Relaxed structures from a DFT study of an adlayer of cymene on Ru(10-15)

They can include metastable forms and reference structures, such as a clean host or a free molecule. Learned potentials proposed many of the starting structures, and made any amorphous part.

A slab (C30H42Ru100), relaxed in rev-vdW-DF2 with the first 50 atoms held:
172
Lattice="14.2115 0 0 -6.4626 11.9131 0 0 0 25" pbc="T T F"
Ru 7.378 0.919 6
Ru 6.086 3.301 6
Ru 4.793 5.684 6
Ru 3.501 8.067 6
Ru 2.208 10.449 6
Ru 0.273 0.148 6.134
Ru -1.02 2.53 6.134
Ru -2.312 4.913 6.134
Ru -3.605 7.296 6.134
Ru -4.897 9.678 6.134
Ru 4.793 1.058 6.803
Ru 3.501 3.441 6.803
Ru 2.208 5.824 6.803
Ru 0.916 8.206 6.803
Ru -0.377 10.589 6.803
Ru 11.899 0.287 6.937
Ru 10.607 2.67 6.937
Ru 9.314 5.053 6.937
Ru 8.022 7.435 6.937
Ru 6.729 9.818 6.937
Ru 2.208 1.198 7.607
Ru 0.916 3.581 7.607
Ru -0.377 5.963 7.607
Ru -1.669 8.346 7.607
Ru -2.962 10.729 7.607
Ru 9.314 0.427 7.741
Ru 8.022 2.81 7.741
Ru 6.729 5.192 7.741
Ru 5.437 7.575 7.741
Ru 4.144 9.957 7.741
Ru -0.377 1.338 8.411
Ru -1.669 3.72 8.411
Ru -2.962 6.103 8.411
Ru -4.254 8.485 8.411
Ru -5.547 10.868 8.411
Ru 6.729 0.567 8.544
Ru 5.437 2.949 8.544
Ru 4.144 5.332 8.544
Ru 2.852 7.714 8.544
Ru 1.559 10.097 8.544
Ru 11.25 1.477 9.214
Ru 9.957 3.86 9.214
Ru 8.665 6.242 9.214
Ru 7.372 8.625 9.214
Ru 6.08 11.008 9.214
Ru 4.144 0.706 9.348
Ru 2.852 3.089 9.348
Ru 1.559 5.471 9.348
Ru 0.267 7.854 9.348
Ru -1.026 10.237 9.348
Ru 8.694 1.634 10.02
Ru 7.402 4.004 10.022
Ru 6.08 6.382 10.005
Ru 4.781 8.764 10.018
Ru 3.507 11.167 10.031
Ru 1.563 0.848 10.128
Ru 0.281 3.232 10.127
Ru -1.027 5.612 10.112
Ru -2.306 8.001 10.129
Ru -3.611 10.389 10.133
Ru 6.081 1.762 10.779
Ru 4.777 4.147 10.794
Ru 3.498 6.529 10.766
Ru 2.207 8.896 10.802
Ru 0.9 11.277 10.775
Ru 13.167 0.981 10.937
Ru 10.592 5.744 10.946
Ru 9.294 8.124 10.925
Ru 8.006 10.518 10.922
Ru 11.873 3.36 10.959
Ru 3.482 1.886 11.646
Ru 2.187 4.269 11.641
Ru 0.874 6.639 11.605
Ru -1.703 11.409 11.64
Ru 7.985 5.906 11.722
Ru 6.684 8.252 11.721
Ru -0.402 9.017 11.652
Ru 5.424 10.622 11.727
Ru 10.564 1.094 11.869
Ru 9.261 3.504 11.867
Ru 0.875 2.05 12.327
Ru -0.387 4.418 12.329
Ru -1.703 6.788 12.336
Ru -2.999 9.131 12.323
Ru -4.287 11.555 12.441
Ru 7.951 1.235 12.466
Ru 6.664 3.667 12.46
Ru 5.401 5.995 12.459
Ru 4.083 8.378 12.534
Ru 2.802 10.762 12.465
Ru 12.627 2.236 13.105
Ru 11.337 4.626 13.111
Ru 10.004 6.95 13.09
Ru 8.691 9.314 13.109
Ru 7.355 11.715 13.13
Ru 5.446 1.43 13.239
Ru 4.184 3.79 13.214
Ru 0.246 10.942 13.211
Ru 2.89 6.122 13.299
Ru 1.508 8.55 13.327
C 10.137 1.075 14.09
C 8.959 3.255 14.097
C 8.829 1.777 14.325
H 10.094 0.011 14.408
H 8.041 3.817 14.386
C 11.348 1.71 14.688
C 10.151 3.913 14.704
C -3.919 11.134 14.733
H 8.581 6.722 14.753
H -2.837 11.287 14.809
C 1.697 0.33 14.947
C 3.774 8.117 14.926
H 3.271 1.825 14.964
H 1.62 2.502 14.982
C 11.321 3.122 15.025
H 4.805 8.497 14.968
C -4.428 9.773 14.956
H 6.038 1.106 15.132
C 0.283 0.108 15.152
H -1.379 8.778 15.163
H -3.686 9.026 15.25
C 2.71 9.077 15.164
C 7.509 10.678 15.175
C 2.247 1.669 15.348
C 3.565 6.717 15.292
H 0.106 6.892 15.346
C 1.129 7.266 15.275
C 8.399 9.531 15.252
H 2.993 10.123 15.306
H 11.934 1.063 15.357
H 9.957 4.772 15.36
H 5.636 6.096 15.409
C 2.2 6.29 15.374
C 1.381 8.659 15.494
H 0.379 10.548 15.514
H 6.483 10.528 15.528
H 8.171 0.237 15.64
H -0.277 0.915 15.63
C 8.145 1.344 15.645
H 6.518 2.829 15.558
C 6.685 1.766 15.786
H 1.962 5.296 15.765
C 8.707 7.049 15.818
H 6.875 8.15 15.767
C 4.684 5.955 15.949
H 4.473 4.873 15.967
H -0.978 3.175 16.07
C 12.228 3.617 16.133
H -1.866 4.711 16.095
H 9.778 7.161 16.056
C 7.925 8.335 16.063
C 0.388 9.611 16.135
C -1.041 9.077 16.17
H 8.316 6.224 16.435
H 2.272 1.725 16.454
H -1.722 9.854 16.55
H 6.299 1.571 16.801
H -1.122 8.204 16.84
H 9.967 1.482 16.868
C 8.919 1.814 16.892
H 8.912 2.913 16.974
H 4.825 6.298 16.993
H 11.797 3.353 17.118
C 0.86 10.009 17.542
H 1.867 10.451 17.524
C 7.945 8.688 17.561
H 8.456 1.405 17.804
H 7.36 9.597 17.765
H 8.979 8.868 17.898
H 0.169 10.742 17.989
H 7.525 7.867 18.163
H 0.889 9.123 18.196

A slab (C40H56Ru100), relaxed in rev-vdW-DF2 with the first 50 atoms held:
196
Lattice="14.2115 0 0 -6.4626 11.9131 0 0 0 25" pbc="T T F"
Ru 7.378 0.919 6
Ru 6.086 3.301 6
Ru 4.793 5.684 6
Ru 3.501 8.067 6
Ru 2.208 10.449 6
Ru 0.273 0.148 6.134
Ru -1.02 2.53 6.134
Ru -2.312 4.913 6.134
Ru -3.605 7.296 6.134
Ru -4.897 9.678 6.134
Ru 4.793 1.058 6.803
Ru 3.501 3.441 6.803
Ru 2.208 5.824 6.803
Ru 0.916 8.206 6.803
Ru -0.377 10.589 6.803
Ru 11.899 0.287 6.937
Ru 10.607 2.67 6.937
Ru 9.314 5.053 6.937
Ru 8.022 7.435 6.937
Ru 6.729 9.818 6.937
Ru 2.208 1.198 7.607
Ru 0.916 3.581 7.607
Ru -0.377 5.963 7.607
Ru -1.669 8.346 7.607
Ru -2.962 10.729 7.607
Ru 9.314 0.427 7.741
Ru 8.022 2.81 7.741
Ru 6.729 5.192 7.741
Ru 5.437 7.575 7.741
Ru 4.144 9.957 7.741
Ru -0.377 1.338 8.411
Ru -1.669 3.72 8.411
Ru -2.962 6.103 8.411
Ru -4.254 8.485 8.411
Ru -5.547 10.868 8.411
Ru 6.729 0.567 8.544
Ru 5.437 2.949 8.544
Ru 4.144 5.332 8.544
Ru 2.852 7.714 8.544
Ru 1.559 10.097 8.544
Ru 11.25 1.477 9.214
Ru 9.957 3.86 9.214
Ru 8.665 6.242 9.214
Ru 7.372 8.625 9.214
Ru 6.08 11.008 9.214
Ru 4.144 0.706 9.348
Ru 2.852 3.089 9.348
Ru 1.559 5.471 9.348
Ru 0.267 7.854 9.348
Ru -1.026 10.237 9.348
Ru 8.666 1.615 10.021
Ru 7.368 4.002 9.995
Ru 6.079 6.393 10.016
Ru 4.792 8.765 10.024
Ru 3.498 11.149 10.006
Ru 1.572 0.852 10.119
Ru 0.275 3.24 10.135
Ru -1.016 5.617 10.143
Ru -2.308 7.996 10.133
Ru -3.597 10.375 10.131
Ru 6.074 1.74 10.784
Ru 4.778 4.139 10.766
Ru 3.491 6.521 10.763
Ru 2.192 8.905 10.771
Ru 0.91 11.292 10.771
Ru 13.171 0.956 10.915
Ru 11.871 3.369 10.947
Ru 10.59 5.746 10.934
Ru 9.306 8.117 10.947
Ru 8.002 10.517 10.948
Ru 3.494 1.875 11.637
Ru 2.191 4.286 11.633
Ru 0.894 6.619 11.628
Ru -1.7 11.405 11.617
Ru 10.588 1.106 11.719
Ru 9.279 3.497 11.686
Ru 7.987 5.895 11.705
Ru 6.726 8.283 11.705
Ru -0.42 9.03 11.652
Ru 5.424 10.659 11.714
Ru -0.422 4.431 12.338
Ru -1.703 6.792 12.343
Ru -2.996 9.175 12.338
Ru -4.275 11.517 12.333
Ru 0.89 2.033 12.351
Ru 6.638 3.642 12.421
Ru 7.98 1.225 12.486
Ru 5.38 5.977 12.46
Ru 4.137 8.411 12.547
Ru 2.787 10.799 12.451
Ru 12.514 2.142 13.094
Ru 8.724 9.326 13.095
Ru 4.188 3.803 13.192
Ru 11.226 4.533 13.185
Ru 9.996 6.988 13.212
Ru 1.548 8.557 13.221
Ru 7.479 11.671 13.202
Ru 0.277 10.911 13.331
Ru 5.464 1.472 13.357
Ru 2.92 6.113 13.394
H 8.545 3.567 14.034
C 9.252 4.36 14.325
H 7.583 5.779 14.344
C 1.499 2.078 14.444
H -0.166 5.036 14.395
H 2.51 2.499 14.467
C 8.672 5.698 14.455
H 3.778 11.322 14.456
C 1.355 0.637 14.61
C 4.858 8.074 14.636
H 5.427 10.711 14.626
H 2.295 0.078 14.733
C 0.39 2.921 14.694
H 5.932 8.288 14.653
C 3.939 9.157 14.729
H 1.566 4.727 14.751
C 7.3 1.262 14.944
H 8.245 1.808 14.872
C -0.877 2.345 15.04
C 0.545 4.378 14.966
C 4.425 6.728 15.017
C 4.399 10.558 14.981
C 10.381 3.975 15.121
H -0.708 8.266 15.078
C 2.551 8.893 15.056
H -2.408 11.235 15.103
C -1.474 11.799 15.149
C 13.229 0.915 15.218
H 10.359 1.796 15.193
C 2.128 7.521 15.226
C 0.195 0.085 15.276
C 11.294 5.052 15.342
H 5.215 6.03 15.307
C -3.424 6.416 15.3
C 9.375 6.662 15.254
C 0.94 11.765 15.259
C 6.148 2.018 15.377
C 4.927 1.28 15.471
C 3.108 6.49 15.528
C -0.262 11.037 15.458
H -1.536 2.986 15.615
H 7.272 3.838 15.612
H -2.173 9.065 15.623
H 2.046 9.66 15.631
H 12.337 0.561 15.733
H 5.516 4.065 15.656
H -2.786 7.172 15.737
H 1.145 7.359 15.681
H 8.092 8.332 15.728
H 1.894 11.418 15.656
H 4.009 1.74 15.841
C 10.355 2.666 15.873
C 6.331 3.39 15.947
H -1.991 4.883 15.897
H 3.241 3.762 15.991
H 0.293 4.575 16.025
C -1.178 8.733 15.959
H -5.324 10.267 16.05
H 4.329 10.786 16.063
C 8.667 7.553 16.266
H 6.899 6.257 16.445
H 6.452 9.747 16.354
C 8.213 11.052 16.435
H 9.432 2.627 16.478
C -0.37 9.91 16.471
H 11.189 2.563 16.578
H -3.859 8.886 16.737
H 0.645 9.56 16.714
C 2.802 5.731 16.822
H -1.304 7.981 16.756
H 1.704 5.736 16.912
C 3.272 4.286 16.958
H 2.159 0.357 17.138
H 6.365 3.337 17.052
C 7.672 6.706 17.08
C 6.98 10.403 17.057
C 9.65 8.207 17.238
H 4.296 4.231 17.347
H 6.273 11.167 17.415
C -5.241 11.841 17.523
H 8.202 5.888 17.597
H -2.013 10.769 17.642
H 2.625 3.738 17.661
H 7.171 7.325 17.84
H -3.973 7.433 17.756
C -0.965 10.461 17.781
H 0.598 0.758 17.895
H 4.441 6.641 17.944
H 7.267 9.801 17.931
C 3.342 6.582 17.988
H 2.944 7.607 17.955
H 9.114 8.782 18.005
H -0.4 11.337 18.136
H -4.994 11.191 18.377
H -0.94 9.691 18.567
H 3.061 6.133 18.954

A slab (C40H56Ru100), relaxed in rev-vdW-DF2 with the first 50 atoms held:
196
Lattice="14.2115 0 0 -6.4626 11.9131 0 0 0 25" pbc="T T F"
Ru 7.378 0.919 6
Ru 6.086 3.301 6
Ru 4.793 5.684 6
Ru 3.501 8.067 6
Ru 2.208 10.449 6
Ru 0.273 0.148 6.134
Ru -1.02 2.53 6.134
Ru -2.312 4.913 6.134
Ru -3.605 7.296 6.134
Ru -4.897 9.678 6.134
Ru 4.793 1.058 6.803
Ru 3.501 3.441 6.803
Ru 2.208 5.824 6.803
Ru 0.916 8.206 6.803
Ru -0.377 10.589 6.803
Ru 11.899 0.287 6.937
Ru 10.607 2.67 6.937
Ru 9.314 5.053 6.937
Ru 8.022 7.435 6.937
Ru 6.729 9.818 6.937
Ru 2.208 1.198 7.607
Ru 0.916 3.581 7.607
Ru -0.377 5.963 7.607
Ru -1.669 8.346 7.607
Ru -2.962 10.729 7.607
Ru 9.314 0.427 7.741
Ru 8.022 2.81 7.741
Ru 6.729 5.192 7.741
Ru 5.437 7.575 7.741
Ru 4.144 9.957 7.741
Ru -0.377 1.338 8.411
Ru -1.669 3.72 8.411
Ru -2.962 6.103 8.411
Ru -4.254 8.485 8.411
Ru -5.547 10.868 8.411
Ru 6.729 0.567 8.544
Ru 5.437 2.949 8.544
Ru 4.144 5.332 8.544
Ru 2.852 7.714 8.544
Ru 1.559 10.097 8.544
Ru 11.25 1.477 9.214
Ru 9.957 3.86 9.214
Ru 8.665 6.242 9.214
Ru 7.372 8.625 9.214
Ru 6.08 11.008 9.214
Ru 4.144 0.706 9.348
Ru 2.852 3.089 9.348
Ru 1.559 5.471 9.348
Ru 0.267 7.854 9.348
Ru -1.026 10.237 9.348
Ru 8.676 1.638 10.038
Ru 7.396 4 10.022
Ru 6.093 6.382 10.009
Ru 4.785 8.759 10.007
Ru 3.495 11.154 10.004
Ru 1.561 0.864 10.123
Ru 0.269 3.232 10.112
Ru -1.016 5.614 10.12
Ru -2.312 7.995 10.104
Ru -3.598 10.382 10.113
Ru 6.068 1.742 10.806
Ru 4.78 4.132 10.775
Ru 3.499 6.508 10.777
Ru 2.199 8.915 10.782
Ru 0.89 11.28 10.81
Ru 13.183 0.979 10.945
Ru 10.593 5.742 10.944
Ru 9.307 8.119 10.946
Ru 7.993 10.518 10.942
Ru 11.883 3.366 10.955
Ru 3.472 1.883 11.63
Ru 2.193 4.263 11.63
Ru 0.878 6.623 11.609
Ru -0.417 9.034 11.628
Ru -1.707 11.411 11.601
Ru 10.621 1.101 11.693
Ru 6.728 8.289 11.683
Ru 5.419 10.649 11.678
Ru 7.993 5.899 11.764
Ru 9.289 3.489 11.854
Ru -0.409 4.443 12.315
Ru -1.688 6.793 12.331
Ru -2.997 9.161 12.317
Ru -4.297 11.517 12.297
Ru 0.873 2.035 12.419
Ru 7.958 1.208 12.465
Ru 6.646 3.622 12.497
Ru 5.388 5.999 12.452
Ru 4.148 8.397 12.512
Ru 2.806 10.802 12.477
Ru 11.408 4.632 13.145
Ru 8.72 9.35 13.084
Ru 12.532 2.181 13.158
Ru 4.172 3.791 13.204
Ru 10.067 7.038 13.161
Ru 1.524 8.515 13.21
Ru 7.413 11.684 13.184
Ru 2.891 6.113 13.295
Ru 5.411 1.394 13.37
Ru 0.193 10.897 13.376
C 8.205 4.367 13.966
C 8.222 5.817 14.16
H 7.235 6.266 14.239
H 2.901 11.555 14.228
H 7.205 3.874 14.29
H 8.31 1.681 14.443
C 9.342 3.608 14.402
H 3.099 0.043 14.513
C 4.892 8.787 14.503
H 5.853 9.311 14.45
H -2.314 9.81 14.514
C 1.301 1.74 14.597
H 2.371 1.927 14.614
C 4.852 7.365 14.64
H 4.699 11.416 14.566
C 4.171 0.063 14.693
H 10.109 1.626 14.652
H 5.825 6.883 14.742
C 3.682 9.515 14.672
C -1.642 10.668 14.674
C 0.445 2.84 14.835
H 1.946 4.404 14.775
C 3.721 10.993 14.809
C 0.822 0.384 14.908
C 9.2 2.197 14.877
C 10.464 4.304 14.985
H 0.268 4.996 14.955
C 9.228 6.486 14.985
H -0.218 7.682 15.027
C -0.938 2.593 15.139
C 10.463 5.742 15.137
C 2.475 8.837 15.077
C 0.963 4.185 15.236
C 3.723 6.655 15.216
C 2.47 7.389 15.21
H -4.891 11.578 15.243
C 12.791 1.255 15.33
C 13.716 0.146 15.421
C 4.735 1.133 15.45
H 5.296 4.299 15.39
C -0.461 10.47 15.444
C 6.161 1.056 15.503
H -1.868 8.031 15.502
C 0.348 11.652 15.51
H -1.462 3.423 15.609
H -4.29 9.183 15.605
H 11.057 3.722 15.694
H 1.797 9.428 15.681
H 11.818 1.147 15.815
H -2.982 6.154 15.798
H 1.66 6.959 15.806
H 7.803 7.863 15.762
H 3.417 11.29 15.83
H 3.554 2.94 15.938
C -0.84 7.988 15.887
H 6.694 1.881 15.985
H 9.023 2.178 15.974
H 1.317 11.588 16.017
C 8.753 7.404 16.106
H 6.164 5.612 16.218
H 7.663 10.121 16.231
H 1.075 4.2 16.339
C 5.294 4.947 16.29
C 3.947 2.021 16.391
C 4.006 5.75 16.416
H 3.157 5.057 16.54
C -4.481 8.518 16.466
C -0.396 9.334 16.452
H 5.213 10.121 16.519
C 7.2 11.057 16.588
H -0.79 7.2 16.658
H 3.089 1.464 16.798
H -3.52 8.093 16.787
H 0.625 9.232 16.855
H 7.923 5.642 17.141
H 4.584 2.314 17.237
H 5.445 4.31 17.173
C 5.84 10.71 17.192
H -4.865 9.119 17.305
H -2.298 9.966 17.345
C 8.479 6.561 17.368
H -5.095 11.794 17.408
H 5.287 11.613 17.498
H 4.905 7.359 17.593
C 4.08 6.631 17.68
C -1.261 9.77 17.654
C -6.134 11.628 17.725
H 9.434 6.264 17.832
H 3.149 7.195 17.838
H -0.079 0.681 18.068
H 7.906 7.138 18.111
H 5.994 10.106 18.1
H -0.863 10.694 18.102
H -1.27 8.987 18.428
H 4.266 6.013 18.573
H 8.089 10.942 18.587

A slab (C40H56Ru100), relaxed in rev-vdW-DF2 with the first 50 atoms held:
196
Lattice="14.2115 0 0 -6.4626 11.9131 0 0 0 25" pbc="T T F"
Ru 7.378 0.919 6
Ru 6.086 3.301 6
Ru 4.793 5.684 6
Ru 3.501 8.067 6
Ru 2.208 10.449 6
Ru 0.273 0.148 6.134
Ru -1.02 2.53 6.134
Ru -2.312 4.913 6.134
Ru -3.605 7.296 6.134
Ru -4.897 9.678 6.134
Ru 4.793 1.058 6.803
Ru 3.501 3.441 6.803
Ru 2.208 5.824 6.803
Ru 0.916 8.206 6.803
Ru -0.377 10.589 6.803
Ru 11.899 0.287 6.937
Ru 10.607 2.67 6.937
Ru 9.314 5.053 6.937
Ru 8.022 7.435 6.937
Ru 6.729 9.818 6.937
Ru 2.208 1.198 7.607
Ru 0.916 3.581 7.607
Ru -0.377 5.963 7.607
Ru -1.669 8.346 7.607
Ru -2.962 10.729 7.607
Ru 9.314 0.427 7.741
Ru 8.022 2.81 7.741
Ru 6.729 5.192 7.741
Ru 5.437 7.575 7.741
Ru 4.144 9.957 7.741
Ru -0.377 1.338 8.411
Ru -1.669 3.72 8.411
Ru -2.962 6.103 8.411
Ru -4.254 8.485 8.411
Ru -5.547 10.868 8.411
Ru 6.729 0.567 8.544
Ru 5.437 2.949 8.544
Ru 4.144 5.332 8.544
Ru 2.852 7.714 8.544
Ru 1.559 10.097 8.544
Ru 11.25 1.477 9.214
Ru 9.957 3.86 9.214
Ru 8.665 6.242 9.214
Ru 7.372 8.625 9.214
Ru 6.08 11.008 9.214
Ru 4.144 0.706 9.348
Ru 2.852 3.089 9.348
Ru 1.559 5.471 9.348
Ru 0.267 7.854 9.348
Ru -1.026 10.237 9.348
Ru 8.658 1.61 10.025
Ru 7.378 3.997 10.009
Ru 6.085 6.381 10.015
Ru 4.792 8.76 10
Ru 3.501 11.154 9.992
Ru 1.564 0.86 10.121
Ru 0.264 3.242 10.13
Ru -1.019 5.617 10.142
Ru -2.305 7.995 10.123
Ru -3.596 10.384 10.124
Ru 6.076 1.744 10.8
Ru 4.789 4.135 10.777
Ru 3.503 6.51 10.774
Ru 2.192 8.911 10.763
Ru 0.9 11.291 10.793
Ru 13.169 0.97 10.921
Ru 11.866 3.373 10.94
Ru 10.597 5.76 10.944
Ru 9.306 8.115 10.945
Ru 7.996 10.519 10.939
Ru 3.475 1.88 11.642
Ru 2.182 4.274 11.643
Ru 0.882 6.611 11.633
Ru -1.697 11.401 11.613
Ru 10.588 1.109 11.708
Ru 9.271 3.468 11.716
Ru 7.999 5.883 11.716
Ru 6.73 8.278 11.684
Ru -0.421 9.048 11.656
Ru 5.418 10.654 11.686
Ru -0.444 4.427 12.337
Ru -1.671 6.796 12.343
Ru -3.001 9.212 12.31
Ru -4.294 11.518 12.311
Ru 0.859 2.025 12.379
Ru 7.972 1.243 12.489
Ru 6.679 3.634 12.462
Ru 5.448 5.978 12.486
Ru 4.139 8.405 12.477
Ru 2.833 10.797 12.452
Ru 12.493 2.162 13.117
Ru 8.714 9.348 13.068
Ru 4.201 3.785 13.198
Ru 11.164 4.568 13.159
Ru 10.024 7.037 13.231
Ru 1.546 8.493 13.187
Ru 7.43 11.675 13.177
Ru 5.389 1.425 13.349
Ru 2.952 6.092 13.337
Ru 0.33 10.91 13.365
H 3.066 11.355 14.344
H 7.939 5.268 14.409
H 5.939 8.968 14.427
C 1.378 1.845 14.518
H 2.418 2.169 14.513
C 4.953 8.492 14.488
H 4.861 11.143 14.485
C 1.101 0.421 14.738
C 8.936 5.649 14.663
C 4.877 7.068 14.691
C 3.786 9.284 14.685
C 0.373 2.796 14.809
H 1.707 4.494 14.813
H -0.021 4.941 14.845
H 5.843 6.544 14.773
C 3.899 10.763 14.842
H -4.5 11.693 14.916
C 4.563 0.03 15.014
C 9.935 4.63 15.032
H -2.939 11.643 14.953
C 7.209 0.641 15.104
H 10.543 1.85 15.088
C -0.953 2.332 15.108
C -2.794 6.587 15.149
C 2.544 8.656 15.055
C -0.939 10.861 15.103
H 8.256 0.944 15.201
H 8.454 3.152 15.164
C 0.719 4.199 15.206
C 11.253 5.147 15.248
H -1.777 6.99 15.233
C 9.028 6.986 15.164
C 2.492 7.22 15.229
C 13.015 0.918 15.268
C 6.234 1.693 15.343
C 3.727 6.462 15.328
H -1.33 9.863 15.289
C 7.626 11.886 15.344
C -3.871 7.487 15.418
H 8.136 7.588 15.376
C 4.87 1.323 15.522
H -3.949 9.66 15.502
C 0.398 11.194 15.519
H 1.826 9.268 15.575
H 12.071 0.638 15.726
H 6.584 2.676 15.655
H -1.6 3.013 15.651
H 5.598 4.478 15.687
C 9.307 3.473 15.791
H -2.216 4.609 15.839
H 1.63 6.828 15.779
H 3.75 11.058 15.898
C 10.188 2.268 16.045
H 3.7 3.103 16.005
H 8.141 9.9 15.961
C -3.632 8.798 16.107
H 0.736 4.261 16.313
H -2.569 8.92 16.346
C 3.919 2.099 16.39
H 5.674 9.962 16.355
C 7.7 10.803 16.422
H 2.968 1.569 16.514
H 0.227 8.606 16.506
H 9.63 1.492 16.593
H 3.179 4.809 16.603
C 5.34 4.996 16.627
C 3.943 5.604 16.572
H 11.051 2.531 16.676
H 6.09 5.786 16.792
H 2.021 10.566 16.853
C 0.924 10.68 16.866
H 8.123 4.872 17.015
C 8.774 3.997 17.139
H -4.187 8.82 17.059
C 6.376 10.399 17.069
H -4.545 11.482 17.164
C 0.28 9.357 17.309
H 4.368 2.217 17.391
H 5.431 4.282 17.458
C -5.563 11.297 17.533
H 5.892 11.258 17.561
H 7.607 0.774 17.747
H 8.201 3.214 17.663
H -0.749 9.538 17.656
H 9.616 4.291 17.787
C 3.735 6.484 17.822
H 4.424 7.346 17.802
H 6.568 9.642 17.847
H 2.709 6.873 17.885
C 0.621 11.741 17.945
H 6.003 0.039 17.989
H 0.517 0.327 17.96
H 0.843 8.919 18.148
H -5.501 10.558 18.347
H 3.941 5.904 18.736
H 0.939 11.373 18.933

A slab (Ru100), relaxed in rev-vdW-DF2 with the first 50 atoms held:
100
Lattice="14.2115 0 0 -6.4626 11.9131 0 0 0 25" pbc="T T F"
Ru 7.378 0.919 6
Ru 6.086 3.301 6
Ru 4.793 5.684 6
Ru 3.501 8.067 6
Ru 2.208 10.449 6
Ru 0.273 0.148 6.134
Ru -1.02 2.53 6.134
Ru -2.312 4.913 6.134
Ru -3.605 7.296 6.134
Ru -4.897 9.678 6.134
Ru 4.793 1.058 6.803
Ru 3.501 3.441 6.803
Ru 2.208 5.824 6.803
Ru 0.916 8.206 6.803
Ru -0.377 10.589 6.803
Ru 11.899 0.287 6.937
Ru 10.607 2.67 6.937
Ru 9.314 5.053 6.937
Ru 8.022 7.435 6.937
Ru 6.729 9.818 6.937
Ru 2.208 1.198 7.607
Ru 0.916 3.581 7.607
Ru -0.377 5.963 7.607
Ru -1.669 8.346 7.607
Ru -2.962 10.729 7.607
Ru 9.314 0.427 7.741
Ru 8.022 2.81 7.741
Ru 6.729 5.192 7.741
Ru 5.437 7.575 7.741
Ru 4.144 9.957 7.741
Ru -0.377 1.338 8.411
Ru -1.669 3.72 8.411
Ru -2.962 6.103 8.411
Ru -4.254 8.485 8.411
Ru -5.547 10.868 8.411
Ru 6.729 0.567 8.544
Ru 5.437 2.949 8.544
Ru 4.144 5.332 8.544
Ru 2.852 7.714 8.544
Ru 1.559 10.097 8.544
Ru 11.25 1.477 9.214
Ru 9.957 3.86 9.214
Ru 8.665 6.242 9.214
Ru 7.372 8.625 9.214
Ru 6.08 11.008 9.214
Ru 4.144 0.706 9.348
Ru 2.852 3.089 9.348
Ru 1.559 5.471 9.348
Ru 0.267 7.854 9.348
Ru -1.026 10.237 9.348
Ru 8.674 1.622 10.012
Ru 7.381 4.005 10.012
Ru 6.089 6.387 10.012
Ru 4.796 8.77 10.012
Ru 3.504 11.152 10.012
Ru 1.57 0.851 10.113
Ru 0.277 3.233 10.113
Ru -1.015 5.616 10.113
Ru -2.308 7.998 10.113
Ru -3.6 10.381 10.113
Ru 6.076 1.756 10.8
Ru 4.784 4.139 10.8
Ru 3.491 6.522 10.8
Ru 2.198 8.904 10.8
Ru 0.906 11.287 10.8
Ru 13.17 0.977 10.936
Ru 11.878 3.36 10.936
Ru 10.585 5.742 10.936
Ru 9.293 8.125 10.936
Ru 8 10.507 10.936
Ru 10.585 1.116 11.742
Ru 3.475 1.886 11.653
Ru 9.293 3.498 11.742
Ru 2.182 4.268 11.653
Ru 8.001 5.881 11.742
Ru 0.889 6.651 11.653
Ru 6.708 8.263 11.742
Ru -0.403 9.034 11.653
Ru 5.415 10.646 11.742
Ru -1.695 11.416 11.653
Ru 0.875 2.02 12.329
Ru -0.417 4.403 12.329
Ru -1.71 6.785 12.329
Ru -3.002 9.168 12.329
Ru -4.295 11.55 12.329
Ru 7.969 1.242 12.472
Ru 6.676 3.624 12.472
Ru 5.384 6.007 12.472
Ru 4.091 8.39 12.472
Ru 2.799 10.772 12.472
Ru 12.59 2.204 13.085
Ru 11.297 4.587 13.085
Ru 10.005 6.97 13.085
Ru 8.713 9.352 13.085
Ru 7.42 11.734 13.085
Ru 5.484 1.432 13.237
Ru 4.192 3.815 13.237
Ru 2.899 6.197 13.237
Ru 1.607 8.58 13.237
Ru 0.314 10.963 13.237
